Relaxed structures from a DFT study of interstitial H in amorphous InGaZnO4 of low density (4.75 g/cm³)

They can include metastable forms and reference structures, such as a clean host or a free molecule. Learned potentials proposed many of the starting structures, and made any amorphous part.

A periodic cell (Ga24HIn24O96Zn24, charge +1), relaxed in HSE06:
169
Lattice="13.9141 0 0 0 13.9141 0 0 0 13.9141" pbc="T T T"
O 12.101 2.227 0.005
O 6.318 9.006 0.12
Zn 7.89 13.683 0.051
O 3.566 5.775 0.216
O 11.017 8.843 0.246
O 6.836 1.501 0.427
Zn 2.248 9.767 0.352
In 7.331 7.2 0.539
O 6.644 12.324 0.542
O 4.078 13.477 0.5
In 11.103 10.949 0.687
In 13.234 8.457 0.791
O 0.302 5.529 0.909
O 1.378 8.187 0.92
O 8.992 10.969 0.991
O 13.094 10.508 1.187
Zn 9.346 4.809 1.284
H 4.217 2.607 1.379
O 11.287 4.345 1.426
Zn 2.104 6.425 1.392
O 4.828 3.304 1.64
Ga 5.214 12.609 1.645
O 8.977 6.629 1.72
Zn 5.439 9.056 1.817
O 11.211 0.499 2.011
Zn 6.703 2.51 2.033
Zn 10.368 7.938 1.965
Zn 12.746 5.524 2.146
O 2.143 10.903 2.101
In 11.611 2.487 2.379
O 6.278 7.3 2.404
O 12.238 7.459 2.353
O 7.96 4.098 2.465
O 5.044 10.943 2.678
O 3.889 8.498 2.802
Ga 9.13 10.936 2.822
In 0.239 11.234 2.801
O 10.84 11.702 2.762
O 2.808 5.712 3.098
Zn 4.054 4.215 3.187
Zn 7.574 6.027 3.179
O 9.547 9.203 3.203
Ga 3.312 10.165 3.296
Ga 11.64 13.213 3.34
O 5.596 13.425 3.283
O 13.356 2.494 3.445
O 13.515 13.09 3.379
O 6.981 2.001 3.87
O 10.096 2.597 3.913
O 12.508 5.261 4.038
In 4.721 7.029 3.99
O 7.927 11.565 4.037
Ga 6.113 11.807 4.03
Ga 8.377 3.235 4.061
O 5.584 5.14 4.217
Zn 12.589 7.188 4.379
O 3.904 2.859 4.587
O 0.686 7.33 4.618
O 13.854 10.234 4.566
Ga 1.804 5.878 4.672
O 8.465 6.718 4.708
In 13.659 0.864 4.779
In 5.292 1.249 4.776
Ga 13.243 3.824 4.82
O 11.676 0.135 4.976
O 2.773 9.851 4.989
In 9.465 8.421 5.082
O 1.065 4.313 5.232
Ga 1.15 8.996 5.197
O 8.17 4.145 5.61
O 11.405 8.05 5.608
O 5.505 11.1 5.597
O 3.361 6.181 5.66
O 1.43 1.139 5.795
In 10.707 1.802 5.755
Zn 2.19 2.851 5.844
O 4.32 13.743 5.844
O 5.757 7.529 5.855
O 12.556 2.622 6.028
In 4.666 4.384 6.004
Zn 8.361 11.505 6.018
Zn 13.846 11.42 6.184
In 7.363 6.102 6.279
O 8.175 9.526 6.301
O 1.582 12.19 6.543
In 5.994 9.398 6.745
O 5.746 2.09 6.795
Ga 5.338 12.577 6.81
Zn 2.549 13.818 6.765
O 9.091 1.517 6.93
O 9.812 12.373 6.87
O 7.116 12.841 6.92
O 1.134 9.089 7.036
In 7.553 2.97 7.146
Zn 3.931 7.266 7.131
Zn 11.949 8.963 7.148
O 12.468 10.834 7.24
O 3.329 3.47 7.312
In 2.716 10.632 7.281
O 6.117 4.867 7.445
O 4.084 9.119 7.566
O 8.541 6.829 7.885
In 8.679 13.694 8.029
Ga 4.383 2.219 8.118
O 4.179 11.958 8.072
Zn 8.527 8.801 8.234
In 10.964 11.554 8.375
O 3.456 0.723 8.543
O 10.31 9.416 8.48
O 8.601 3.767 8.703
O 6.792 9.589 8.69
Ga 0.628 9.083 8.803
O 4.085 6.613 8.908
O 12.838 8.457 8.895
Ga 8.626 5.559 9.186
O 1.501 10.689 9.199
O 7.751 0.791 9.642
O 5.236 3.013 9.587
In 5.298 5.179 9.597
O 9.88 12.866 9.597
In 4.138 13.196 9.809
Zn 3.613 8.14 9.901
Ga 11.482 9.142 9.934
O 6.054 12.308 9.901
O 1.578 8.097 10.036
Ga 5.864 10.467 9.98
Zn 8.204 2.573 10.07
O 7.144 5.768 10.287
O 4.093 9.985 10.403
O 11.628 10.894 10.38
O 9.769 5.297 10.616
Ga 2.372 10.688 10.802
Ga 7.079 13.489 10.856
O 10.98 7.946 11.194
Ga 5.52 2.415 11.287
Zn 11.322 6.089 11.28
O 2.952 12.402 11.305
O 5.534 0.52 11.447
In 10.115 11.94 11.427
O 4.505 5.032 11.578
O 7.284 3.07 11.674
O 6.349 10.105 11.725
Ga 1.041 8.119 11.791
In 8.173 5.319 12.048
O 3.999 7.878 11.961
O 1.533 6.278 12.101
O 8.109 12.647 12.103
O 9.317 10.173 12.247
O 1.572 9.829 12.253
Ga 3.355 6.22 12.356
O 12.373 4.999 12.459
Ga 9.98 8.523 12.627
Ga 4.944 9.297 12.588
O 13.387 7.665 12.719
O 4.535 2.577 12.816
O 8.693 7.249 12.848
Ga 0.001 5.877 13.086
Zn 3.6 12.233 13.069
O 11.262 12.439 13.145
Zn 8.266 2.456 13.268
O 9.517 4.038 13.327
In 7.579 10.78 13.297
O 9.311 0.891 13.422
Zn 5.132 0.891 13.521
Ga 11.391 3.831 13.504
In 5.022 4.409 13.611
O 6.865 5.297 13.706
O 3.969 10.444 13.666
In 11.211 0.417 13.855

A periodic cell (Ga24HIn24O96Zn24, charge -1), relaxed in r2SCAN:
169
Lattice="13.9141 0 0 0 13.9141 0 0 0 13.9141" pbc="T T T"
O 11.93 2.212 0.051
O 6.246 9.024 0.101
O 3.608 5.849 0.265
O 11.072 8.71 0.262
Zn 2.277 9.84 0.297
Zn 4.898 1.428 0.367
In 7.302 7.245 0.535
O 6.687 12.312 0.477
O 6.89 1.661 0.632
In 11.013 10.86 0.607
O 4.119 13.58 0.599
In 13.262 8.431 0.771
O 0.322 5.596 0.915
O 1.424 8.241 0.891
O 13.041 10.488 1.126
O 8.922 10.604 1.05
Zn 9.332 4.895 1.274
O 11.286 4.43 1.414
Zn 2.154 6.498 1.403
O 4.853 3.219 1.572
Ga 5.299 12.617 1.613
O 8.973 6.715 1.726
Zn 5.41 9.084 1.81
O 10.987 0.538 2.023
Zn 10.414 7.937 2.028
Zn 12.772 5.533 2.148
O 2.119 10.915 2.087
Zn 6.674 2.784 2.163
In 11.563 2.515 2.323
O 12.294 7.47 2.403
O 6.293 7.388 2.45
O 8.035 4.234 2.566
O 5.027 10.949 2.668
In 0.181 11.207 2.74
O 10.757 11.707 2.657
O 3.843 8.49 2.769
Ga 9.116 10.824 2.855
Zn 4.067 4.114 3.037
O 2.853 5.684 3.08
Zn 7.589 6.114 3.201
O 13.429 13.087 3.236
Ga 3.289 10.168 3.276
Ga 11.545 13.21 3.262
O 5.718 13.418 3.26
O 13.341 2.48 3.354
O 9.734 9.183 3.355
O 10.151 2.686 3.936
O 7.044 2.101 3.959
O 12.531 5.24 4.036
In 4.701 6.997 3.956
Ga 6.096 11.782 4.04
Ga 8.439 3.325 4.136
O 7.905 11.458 4.058
O 5.627 5.132 4.191
Zn 12.63 7.169 4.384
O 3.934 2.839 4.547
O 13.853 10.196 4.526
Ga 1.834 5.833 4.647
O 0.721 7.298 4.603
In 13.64 0.819 4.664
In 5.349 1.227 4.732
O 8.493 6.721 4.748
Ga 13.273 3.774 4.762
O 11.647 0.093 4.922
O 2.794 9.828 4.991
O 1.093 4.261 5.189
In 9.538 8.376 5.213
Ga 1.166 8.972 5.174
O 1.476 1.102 5.567
O 5.482 11.055 5.604
In 10.732 1.786 5.731
O 8.268 4.173 5.724
O 3.368 6.166 5.655
O 11.484 7.936 5.699
O 4.353 13.646 5.702
Zn 2.243 2.799 5.784
In 4.69 4.349 5.948
O 5.74 7.506 5.875
O 12.622 2.552 5.98
Zn 8.348 11.45 6.019
Zn 13.863 11.379 6.148
In 7.356 6.085 6.302
O 8.18 9.493 6.355
O 1.589 12.172 6.463
Zn 2.564 13.808 6.587
O 5.736 2.036 6.785
In 5.984 9.374 6.776
O 9.817 12.34 6.809
Ga 5.336 12.566 6.798
O 9.104 1.51 6.892
O 7.121 12.803 6.905
O 1.089 9.116 7.017
In 7.533 2.939 7.183
Zn 3.979 7.192 7.151
Zn 12.042 8.919 7.173
O 12.476 10.805 7.192
O 3.326 3.476 7.277
In 2.732 10.62 7.255
O 6.104 4.825 7.45
O 4.059 9.065 7.614
O 8.557 6.837 7.9
In 8.703 13.689 7.986
Ga 4.36 2.202 8.11
O 4.189 11.934 8.071
O 3.333 0.707 8.239
Zn 8.511 8.802 8.288
In 10.965 11.519 8.332
O 10.322 9.384 8.489
O 6.799 9.669 8.706
O 8.542 3.736 8.773
Ga 0.67 9.091 8.819
O 4.125 6.579 8.936
O 12.879 8.453 8.925
Ga 8.599 5.546 9.2
O 1.536 10.702 9.199
O 9.934 12.876 9.541
O 7.727 0.785 9.554
O 5.263 2.911 9.616
In 5.287 5.078 9.653
In 3.986 13.301 9.727
Zn 3.67 8.148 9.877
O 1.627 8.075 10.014
Ga 11.499 9.122 9.951
Ga 5.849 10.566 9.986
O 5.944 12.411 9.954
Zn 8.012 2.564 10.147
O 7.109 5.852 10.263
O 11.684 10.885 10.35
O 4.108 9.996 10.425
O 9.736 5.286 10.638
H 4.21 0.918 10.705
Ga 2.394 10.708 10.833
Ga 7.178 13.458 10.822
O 10.986 7.904 11.183
Zn 11.293 6.047 11.298
O 2.928 12.416 11.321
Ga 5.412 2.103 11.363
In 10.172 11.928 11.393
O 4.52 5.072 11.631
O 7.164 3.211 11.711
O 6.396 10.084 11.69
Ga 1.094 8.099 11.779
O 6.255 0.559 12.025
In 8.07 5.299 12.046
O 3.924 7.953 11.985
O 8.197 12.449 11.962
O 1.563 6.255 12.103
O 1.546 9.831 12.241
Ga 3.395 6.263 12.403
O 9.489 10.151 12.356
O 12.38 4.979 12.457
Ga 4.921 9.379 12.554
O 13.408 7.658 12.677
Ga 10.007 8.44 12.655
O 4.411 2.549 12.813
O 8.65 7.246 12.822
O 9.13 0.927 13.045
Zn 3.726 12.461 13.036
Ga 0.015 5.878 13.074
O 11.201 12.454 13.178
Zn 8.137 2.544 13.293
In 7.627 10.762 13.272
O 9.473 4.085 13.358
Ga 11.334 3.858 13.506
O 3.962 10.591 13.594
Zn 7.489 13.887 13.595
In 4.994 4.354 13.665
O 6.838 5.324 13.771
In 10.886 0.434 13.866

A periodic cell (Ga24HIn24O96Zn24, charge -1), relaxed in HSE06:
169
Lattice="13.9141 0 0 0 13.9141 0 0 0 13.9141" pbc="T T T"
O 11.944 2.197 0.026
O 6.266 9.015 0.109
O 11.064 8.76 0.247
O 3.583 5.83 0.254
Zn 2.262 9.823 0.302
Zn 4.875 1.439 0.368
In 7.301 7.224 0.519
O 6.671 12.306 0.466
O 6.872 1.668 0.625
In 11.046 10.889 0.628
O 4.114 13.576 0.599
In 13.257 8.442 0.778
O 0.309 5.562 0.906
O 1.406 8.228 0.909
O 8.953 10.693 1.023
O 13.056 10.491 1.155
Zn 9.344 4.883 1.272
O 11.291 4.391 1.411
Zn 2.126 6.462 1.402
O 4.837 3.232 1.567
Ga 5.298 12.623 1.614
O 8.979 6.708 1.702
Zn 5.452 9.08 1.836
O 11.035 0.527 2.004
Zn 10.403 7.957 2
Zn 12.755 5.529 2.143
O 2.126 10.904 2.096
Zn 6.659 2.789 2.156
In 11.573 2.497 2.323
O 6.307 7.362 2.437
O 12.281 7.467 2.38
O 8.041 4.227 2.563
O 5.041 10.954 2.673
O 10.783 11.71 2.679
O 3.887 8.494 2.803
Ga 9.122 10.859 2.835
In 0.206 11.219 2.754
Zn 4.049 4.109 3.048
O 2.833 5.684 3.092
Zn 7.626 6.122 3.191
O 13.455 13.094 3.246
O 9.681 9.193 3.318
Ga 3.307 10.167 3.278
Ga 11.575 13.216 3.264
O 5.71 13.422 3.257
O 13.334 2.493 3.367
O 10.145 2.654 3.923
O 7.028 2.097 3.953
O 12.531 5.25 4.037
In 4.718 6.989 3.965
O 7.919 11.487 4.046
Ga 6.108 11.798 4.037
Ga 8.436 3.304 4.122
O 5.597 5.124 4.197
Zn 12.626 7.177 4.383
O 13.865 10.217 4.531
O 3.931 2.837 4.565
O 0.72 7.314 4.625
In 13.653 0.838 4.657
In 5.343 1.24 4.749
Ga 1.834 5.849 4.662
Ga 13.268 3.793 4.775
O 8.494 6.725 4.757
O 11.673 0.116 4.913
O 2.784 9.857 4.982
O 1.084 4.28 5.203
In 9.517 8.396 5.176
Ga 1.173 8.99 5.181
O 1.463 1.109 5.587
O 5.527 11.071 5.608
In 10.739 1.791 5.726
O 8.262 4.165 5.701
O 3.372 6.175 5.66
O 11.457 7.977 5.667
O 4.373 13.653 5.71
Zn 2.229 2.812 5.803
O 5.759 7.511 5.869
O 12.605 2.578 5.984
In 4.68 4.359 5.954
Zn 8.345 11.467 6.023
Zn 13.864 11.376 6.169
In 7.359 6.082 6.3
O 8.186 9.497 6.345
O 1.59 12.168 6.505
Zn 2.569 13.805 6.594
O 5.749 2.039 6.798
In 5.99 9.379 6.766
O 9.826 12.333 6.83
Ga 5.351 12.571 6.808
O 9.123 1.512 6.891
O 7.133 12.813 6.936
O 1.103 9.12 7.023
In 7.544 2.938 7.16
Zn 3.986 7.207 7.156
Zn 12.006 8.921 7.176
O 12.472 10.802 7.21
O 3.336 3.479 7.283
In 2.732 10.629 7.286
O 6.104 4.828 7.429
O 4.07 9.085 7.568
O 8.538 6.825 7.905
In 8.733 13.691 7.989
Ga 4.366 2.207 8.116
O 4.19 11.953 8.072
O 3.346 0.711 8.248
Zn 8.505 8.797 8.28
In 10.975 11.518 8.346
O 10.315 9.386 8.499
O 6.789 9.673 8.699
O 8.533 3.727 8.753
Ga 0.66 9.077 8.814
O 4.136 6.583 8.938
O 12.868 8.443 8.918
Ga 8.581 5.529 9.194
O 1.525 10.68 9.21
O 9.968 12.879 9.547
O 7.753 0.763 9.554
O 5.252 2.922 9.624
In 5.276 5.078 9.662
In 3.982 13.306 9.737
Zn 3.65 8.121 9.914
Ga 11.493 9.111 9.95
O 1.601 8.06 10.019
Ga 5.833 10.554 9.988
O 5.926 12.4 9.977
Zn 8.045 2.544 10.134
O 7.101 5.825 10.265
O 4.091 9.981 10.403
O 11.675 10.867 10.359
O 9.723 5.275 10.624
H 4.201 0.915 10.71
Ga 2.389 10.699 10.835
Ga 7.172 13.45 10.816
O 10.999 7.896 11.192
Zn 11.286 6.03 11.271
O 2.919 12.406 11.316
Ga 5.434 2.118 11.363
In 10.169 11.912 11.393
O 4.496 5.072 11.626
O 7.193 3.203 11.694
O 6.37 10.09 11.7
Ga 1.067 8.094 11.78
O 6.272 0.574 12.009
In 8.074 5.29 12.039
O 3.936 7.943 12.001
O 8.202 12.453 11.952
O 1.546 6.257 12.104
O 1.538 9.816 12.238
O 9.435 10.13 12.297
Ga 3.375 6.259 12.403
O 12.374 4.969 12.45
Ga 9.999 8.448 12.644
Ga 4.928 9.366 12.582
O 13.403 7.65 12.704
O 4.422 2.559 12.803
O 8.665 7.228 12.826
Zn 3.701 12.444 13.045
O 9.14 0.914 13.093
Ga 0.003 5.866 13.075
O 11.208 12.447 13.169
Zn 8.139 2.53 13.286
In 7.63 10.776 13.256
O 9.481 4.078 13.355
Ga 11.338 3.839 13.497
O 3.947 10.572 13.594
Zn 7.479 13.89 13.599
In 4.975 4.359 13.661
O 6.817 5.327 13.737
In 10.912 0.427 13.851

A periodic cell (Ga24HIn24O96Zn24, charge -1), relaxed in r2SCAN:
169
Lattice="13.9141 0 0 0 13.9141 0 0 0 13.9141" pbc="T T T"
O 11.951 2.22 0.083
O 6.279 9.038 0.15
Zn 4.918 1.416 0.337
O 3.637 5.718 0.275
O 11.09 8.709 0.304
Zn 2.292 9.807 0.327
O 6.706 12.318 0.511
O 6.901 1.637 0.616
In 7.308 7.249 0.581
In 11.012 10.859 0.63
O 4.135 13.57 0.648
In 13.279 8.431 0.801
O 0.342 5.575 0.94
O 1.442 8.208 0.912
O 13.047 10.489 1.141
O 8.925 10.585 1.098
Zn 9.369 4.917 1.303
Zn 2.189 6.449 1.379
O 4.902 3.213 1.485
O 11.328 4.448 1.451
Ga 5.339 12.642 1.661
O 8.985 6.726 1.77
Zn 5.451 9.144 1.857
O 10.979 0.554 2.051
Zn 6.714 2.791 2.129
Zn 10.431 7.941 2.066
O 2.117 10.924 2.094
Zn 12.805 5.543 2.189
In 11.572 2.53 2.339
O 12.316 7.477 2.439
O 6.337 7.463 2.513
O 8.057 4.242 2.578
O 5.041 10.98 2.722
O 10.758 11.71 2.682
O 3.855 8.523 2.764
In 0.181 11.207 2.753
Zn 4.135 4.155 2.933
Ga 9.124 10.815 2.898
O 2.892 5.696 3.081
Zn 7.593 6.12 3.231
O 13.425 13.088 3.238
Ga 3.289 10.19 3.286
Ga 11.54 13.216 3.276
O 5.746 13.434 3.315
O 13.355 2.502 3.36
O 9.767 9.187 3.404
O 7.074 2.111 3.942
O 10.177 2.709 3.967
In 4.72 7.051 3.956
Ga 8.458 3.337 4.148
O 5.647 5.178 4.146
O 12.554 5.259 4.078
O 7.91 11.448 4.104
Ga 6.105 11.796 4.105
Zn 12.653 7.193 4.416
O 4.007 2.877 4.493
O 13.852 10.18 4.533
In 13.637 0.829 4.642
Ga 1.855 5.86 4.631
O 0.743 7.319 4.62
In 5.392 1.247 4.726
Ga 13.3 3.786 4.777
O 8.504 6.71 4.784
O 11.655 0.098 4.937
O 2.806 9.865 5.003
O 1.132 4.273 5.162
In 9.553 8.361 5.249
Ga 1.195 8.989 5.202
O 1.51 1.107 5.474
Zn 2.309 2.797 5.636
O 8.263 4.162 5.748
O 3.377 6.238 5.654
O 11.497 7.924 5.744
O 5.478 11.098 5.679
In 10.759 1.797 5.752
O 4.384 13.701 5.752
In 4.675 4.45 5.889
O 5.758 7.512 5.904
O 12.663 2.547 5.992
Zn 13.814 11.347 6.146
Zn 8.381 11.462 6.058
In 7.365 6.074 6.337
O 8.212 9.502 6.391
Zn 2.559 13.72 6.388
O 1.532 12.153 6.477
O 5.787 1.919 6.838
In 6.03 9.386 6.791
O 9.836 12.37 6.846
O 9.142 1.53 6.923
Ga 5.359 12.611 6.874
O 7.145 12.816 6.934
O 1.117 9.128 7.046
In 7.551 2.925 7.213
O 3.339 3.497 7.187
Zn 3.994 7.263 7.17
Zn 12.035 8.899 7.228
O 12.455 10.789 7.227
In 2.731 10.671 7.326
O 6.074 4.785 7.433
O 4.095 9.149 7.609
O 8.576 6.804 7.917
Ga 4.41 2.284 8.039
In 8.716 13.72 8.025
O 4.054 12.193 8.089
O 3.04 0.929 8.151
Zn 8.534 8.758 8.327
H 2.251 1.411 8.433
In 10.95 11.514 8.371
O 10.333 9.37 8.536
O 6.82 9.594 8.742
Ga 0.696 9.078 8.848
O 8.39 3.714 8.883
O 4.159 6.593 8.931
O 12.899 8.456 8.971
Ga 8.575 5.527 9.241
O 1.553 10.693 9.241
O 7.686 0.788 9.566
O 5.165 2.87 9.645
O 9.915 12.873 9.581
In 5.308 5.072 9.678
O 6.008 12.321 9.911
In 4.072 13.392 9.879
O 1.647 8.054 10.041
Zn 3.691 8.099 9.955
Ga 11.521 9.134 9.997
Ga 5.893 10.492 10.035
Zn 7.698 2.556 10.259
O 7.096 5.916 10.29
O 4.131 9.961 10.433
O 11.685 10.903 10.381
O 9.756 5.327 10.64
Ga 7.175 13.422 10.809
Ga 2.435 10.695 10.864
Ga 4.888 1.656 11.194
O 11.014 7.92 11.232
Zn 11.314 6.056 11.316
In 10.176 11.949 11.436
O 2.96 12.384 11.395
O 4.454 5.039 11.595
O 6.42 10.045 11.741
O 7.224 3.392 11.849
Ga 1.1 8.089 11.804
O 6.208 0.537 11.983
O 3.966 7.919 12.039
O 8.187 12.453 11.999
In 8.107 5.336 12.079
O 1.572 6.253 12.135
O 1.578 9.81 12.267
O 9.524 10.173 12.418
O 12.407 4.978 12.467
Ga 3.4 6.235 12.46
Ga 4.954 9.344 12.621
O 4.289 2.419 12.731
O 13.418 7.656 12.709
Ga 10.028 8.449 12.697
O 8.665 7.273 12.868
O 9.143 0.923 13.048
Ga 0.026 5.875 13.105
Zn 3.728 12.415 13.119
O 11.21 12.467 13.216
Zn 8.175 2.551 13.283
In 7.643 10.759 13.317
O 9.524 4.116 13.408
Ga 11.367 3.874 13.538
In 5.077 4.238 13.491
Zn 7.488 13.887 13.572
O 3.987 10.548 13.656
O 6.811 5.374 13.785
In 10.893 0.451 13.892

A periodic cell (Ga24HIn24O96Zn24, charge -1), relaxed in HSE06:
169
Lattice="13.9141 0 0 0 13.9141 0 0 0 13.9141" pbc="T T T"
O 11.967 2.203 0.062
O 6.303 9.023 0.159
Zn 4.897 1.422 0.328
O 3.608 5.722 0.268
O 11.077 8.76 0.289
Zn 2.274 9.796 0.333
O 6.689 12.314 0.499
O 6.881 1.647 0.608
In 7.303 7.215 0.561
In 11.048 10.888 0.655
O 4.13 13.566 0.652
In 13.27 8.441 0.809
O 0.327 5.55 0.933
O 1.419 8.204 0.936
O 8.959 10.686 1.067
O 13.062 10.49 1.173
Zn 9.384 4.902 1.304
Zn 2.158 6.428 1.388
O 4.878 3.224 1.488
O 11.336 4.407 1.451
O 8.987 6.713 1.747
Ga 5.337 12.646 1.662
Zn 5.491 9.131 1.88
O 11.029 0.536 2.031
Zn 10.414 7.958 2.037
Zn 6.693 2.794 2.123
O 2.127 10.919 2.102
Zn 12.787 5.54 2.186
In 11.582 2.506 2.337
O 12.297 7.475 2.417
O 6.342 7.424 2.494
O 8.061 4.23 2.573
O 5.059 10.98 2.725
O 10.787 11.706 2.71
O 3.895 8.524 2.792
In 0.209 11.219 2.769
Ga 9.129 10.853 2.877
Zn 4.108 4.148 2.951
O 2.868 5.696 3.096
Zn 7.621 6.117 3.222
Ga 3.308 10.187 3.284
O 13.451 13.093 3.25
Ga 11.569 13.218 3.28
O 5.733 13.435 3.316
O 13.346 2.512 3.374
O 9.702 9.194 3.362
O 7.054 2.103 3.935
O 10.168 2.672 3.951
In 4.734 7.04 3.964
Ga 8.453 3.31 4.131
O 5.617 5.168 4.149
O 12.552 5.269 4.081
O 7.924 11.48 4.091
Ga 6.117 11.808 4.101
Zn 12.646 7.2 4.416
O 3.999 2.871 4.509
O 13.869 10.203 4.54
In 13.646 0.846 4.636
In 5.38 1.255 4.736
Ga 1.852 5.875 4.652
O 0.74 7.334 4.65
Ga 13.291 3.803 4.79
O 8.501 6.713 4.79
O 11.678 0.119 4.929
O 2.8 9.888 4.989
O 1.119 4.29 5.175
In 9.526 8.381 5.209
Ga 1.206 9.007 5.211
O 1.497 1.11 5.488
In 10.762 1.8 5.746
Zn 2.292 2.808 5.65
O 8.255 4.15 5.721
O 3.383 6.243 5.657
O 11.465 7.969 5.709
O 5.522 11.114 5.683
O 4.396 13.708 5.762
In 4.668 4.453 5.893
O 5.773 7.517 5.899
O 12.642 2.571 5.997
Zn 8.374 11.478 6.062
Zn 13.826 11.341 6.172
In 7.368 6.069 6.333
O 8.211 9.506 6.378
Zn 2.561 13.724 6.402
O 1.542 12.152 6.521
O 5.784 1.938 6.843
In 6.031 9.389 6.783
O 9.153 1.523 6.916
O 9.844 12.354 6.869
Ga 5.371 12.618 6.881
O 7.155 12.828 6.963
O 1.129 9.142 7.054
In 7.556 2.921 7.187
O 3.338 3.511 7.186
Zn 4.003 7.269 7.178
Zn 11.997 8.903 7.228
O 12.458 10.787 7.247
O 6.078 4.789 7.41
In 2.732 10.683 7.372
O 4.099 9.164 7.565
O 8.558 6.796 7.916
Ga 4.401 2.299 8.041
In 8.749 13.716 8.029
O 4.066 12.208 8.096
O 3.037 0.948 8.156
Zn 8.526 8.755 8.316
In 10.968 11.513 8.388
H 2.252 1.418 8.459
O 10.325 9.374 8.546
O 6.808 9.599 8.734
O 8.418 3.706 8.835
Ga 0.68 9.072 8.844
O 4.166 6.593 8.94
O 12.886 8.447 8.962
Ga 8.568 5.511 9.226
O 1.537 10.68 9.257
O 7.726 0.763 9.569
O 5.129 2.891 9.645
O 9.963 12.88 9.588
In 5.294 5.072 9.695
O 6.001 12.309 9.937
In 4.08 13.39 9.896
O 1.618 8.048 10.046
Zn 3.669 8.083 9.978
Ga 11.511 9.119 9.996
Ga 5.877 10.481 10.038
Zn 7.821 2.536 10.237
O 7.093 5.88 10.282
O 4.111 9.954 10.394
O 11.68 10.88 10.392
O 9.75 5.319 10.619
Ga 7.171 13.42 10.81
Ga 2.43 10.689 10.87
Ga 4.903 1.674 11.183
O 11.028 7.91 11.243
Zn 11.312 6.037 11.29
In 10.175 11.928 11.434
O 2.957 12.375 11.396
O 4.438 5.048 11.604
O 7.303 3.37 11.806
Ga 1.073 8.089 11.805
O 6.389 10.054 11.754
O 6.218 0.553 11.969
O 3.974 7.919 12.049
O 8.198 12.461 11.991
In 8.113 5.318 12.065
O 1.557 6.26 12.135
O 1.57 9.799 12.267
O 9.462 10.146 12.35
O 12.406 4.968 12.462
Ga 3.381 6.242 12.457
O 4.3 2.436 12.72
O 13.414 7.652 12.736
Ga 10.015 8.455 12.685
Ga 4.964 9.328 12.658
O 8.68 7.245 12.871
O 9.156 0.913 13.103
Ga 0.017 5.867 13.106
Zn 3.708 12.397 13.133
O 11.219 12.455 13.206
Zn 8.179 2.542 13.283
In 7.646 10.776 13.3
O 9.54 4.112 13.409
Ga 11.376 3.854 13.532
In 5.033 4.254 13.509
Zn 7.482 13.891 13.577
O 6.788 5.363 13.744
O 3.974 10.528 13.662
In 10.921 0.44 13.875
